Relaxed surfaces of OCa (P63/mmc)

Miller indices refer to the conventional cell with roughly a = 3.3 Å, c = 11.7 Å. A slab's termination, or an adsorbate's site, needn't be the most stable one. Unless it was free, the lattice is the bulk crystal's, which may come from another functional.

A (11-28) slab (40 Ca and 40 O atoms), relaxed in r2SCAN:
80
Lattice="5.7991 0 0 0 17.5583 0 0 0 24.8058" pbc="T T F"
Ca 5.699 1.26 7.582
O 0.795 3.407 7.615
Ca 1.663 5.661 7.626
O 0.942 7.821 7.646
Ca 0.1 10.039 7.582
O 5.004 12.186 7.615
Ca 4.136 14.44 7.626
O 4.857 16.6 7.646
O 3.635 6.258 8.614
O 2.165 15.038 8.614
O 3.929 1.976 8.684
Ca 4.789 4.236 8.711
Ca 2.777 8.584 8.666
O 1.87 10.755 8.684
Ca 1.01 13.015 8.711
Ca 3.022 17.363 8.666
O 1.039 0.751 9.541
O 4.76 9.53 9.541
Ca 1.954 2.944 9.576
Ca 5.66 7.363 9.626
Ca 3.845 11.723 9.576
Ca 0.139 16.142 9.626
O 0.867 5.245 9.752
O 4.933 14.024 9.752
Ca 4.872 1.68 10.806
O 3.864 3.886 10.835
Ca 2.823 6.045 10.796
O 1.877 8.239 10.757
Ca 0.927 10.459 10.806
O 1.936 12.665 10.835
Ca 2.977 14.824 10.796
O 3.922 17.018 10.757
O 0.998 2.596 11.842
O 4.771 7.001 11.819
O 4.801 11.376 11.842
O 1.028 15.78 11.819
Ca 1.996 0.418 11.869
Ca 5.785 4.805 11.873
Ca 3.803 9.197 11.869
Ca 0.014 13.584 11.873
Ca 2.913 3.497 12.933
Ca 0.904 7.885 12.937
Ca 2.886 12.277 12.933
Ca 4.895 16.664 12.937
O 3.927 1.301 12.987
O 1.902 5.706 12.964
O 1.872 10.08 12.987
O 3.897 14.485 12.964
O 1.023 0.063 14.049
Ca 0.077 2.257 14.01
O 4.835 4.416 13.97
Ca 3.827 6.622 14
O 4.776 8.843 14.049
Ca 5.722 11.036 14.01
O 0.964 13.195 13.97
Ca 1.972 15.401 14
O 2.033 3.057 15.054
O 3.766 11.836 15.054
Ca 3.038 0.939 15.18
Ca 0.945 5.358 15.23
Ca 2.761 9.718 15.18
Ca 4.854 14.138 15.23
O 1.86 7.551 15.264
O 3.939 16.33 15.264
Ca 3.909 4.066 16.095
O 4.769 6.326 16.122
Ca 5.677 8.497 16.14
Ca 1.89 12.846 16.095
O 1.03 15.105 16.122
Ca 0.122 17.276 16.14
O 5.064 2.044 16.192
O 0.735 10.823 16.192
O 1.958 0.481 17.16
Ca 1.237 2.641 17.179
O 2.104 4.895 17.191
Ca 3 7.042 17.224
O 3.841 9.261 17.16
Ca 4.562 11.42 17.179
O 3.695 13.674 17.191
Ca 2.799 15.821 17.224

A (10-13) slab (40 Ca and 40 O atoms), relaxed in r2SCAN:
80
Lattice="6.6963 0 0 1.6741 14.3039 0 0 0 26.5289" pbc="T T F"
Ca 1.675 14.011 7.67
O 1.675 11.997 8.336
O 5.021 11.672 8.424
O 3.351 4.455 8.616
O 6.693 4.454 8.613
Ca 1.67 2.976 8.662
Ca 5.026 2.97 8.662
Ca 1.675 6.316 8.694
Ca 5.022 6.303 8.699
O 3.332 7.872 8.773
O 6.713 7.872 8.768
Ca 5.023 9.62 8.885
Ca 1.674 9.756 8.862
O 1.528 0.683 8.97
O 5.169 0.679 8.97
Ca 3.432 12.455 9.676
Ca 6.613 12.456 9.675
O 3.317 10.184 10.544
O 6.728 10.187 10.541
Ca 3.349 1.024 10.64
Ca 6.696 1.047 10.743
O 1.684 2.829 10.899
O 5.012 2.828 10.898
Ca 3.348 4.534 11.042
Ca 6.697 4.538 11.049
O 1.672 6.174 11.02
O 5.024 6.18 11.013
Ca 3.335 7.936 11.184
Ca 6.71 7.939 11.182
O 1.672 13.081 11.417
O 5.024 13.102 11.371
Ca 1.675 10.79 12.09
Ca 5.022 10.764 12.087
O 1.664 8.464 12.835
O 5.032 8.476 12.818
Ca 3.347 13.6 12.996
Ca 6.697 13.597 13.001
O 3.349 1.05 13.151
O 6.695 1.059 13.175
Ca 1.674 2.744 13.264
Ca 5.022 2.744 13.264
O 3.349 4.429 13.354
O 6.695 4.437 13.377
Ca 1.675 6.191 13.533
Ca 5.022 6.194 13.528
O 3.358 11.327 13.694
O 6.687 11.315 13.711
Ca 3.348 9.001 14.438
Ca 6.697 9.027 14.442
O 3.35 6.711 15.112
O 6.695 6.689 15.158
Ca 1.688 11.855 15.345
Ca 5.009 11.852 15.346
Ca 3.348 0.949 15.48
Ca 6.697 0.953 15.487
O 3.35 13.617 15.509
O 6.694 13.612 15.515
O 1.664 2.659 15.63
O 5.033 2.659 15.631
Ca 3.349 4.441 15.785
Ca 6.696 4.464 15.889
O 1.705 9.607 15.985
O 4.99 9.604 15.988
Ca 1.59 7.336 16.852
Ca 5.106 7.335 16.853
O 1.82 4.804 17.559
O 4.875 4.808 17.559
Ca 6.696 10.171 17.643
Ca 3.348 10.035 17.667
O 1.69 11.919 17.756
O 5.005 11.919 17.76
Ca 3.347 13.475 17.835
Ca 6.697 13.488 17.83
O 3.351 1.033 17.916
O 6.693 1.032 17.913
Ca 1.678 2.511 17.867
Ca 5.018 2.517 17.867
O 6.697 8.119 18.105
O 3.347 7.794 18.193
Ca 3.347 5.78 18.859
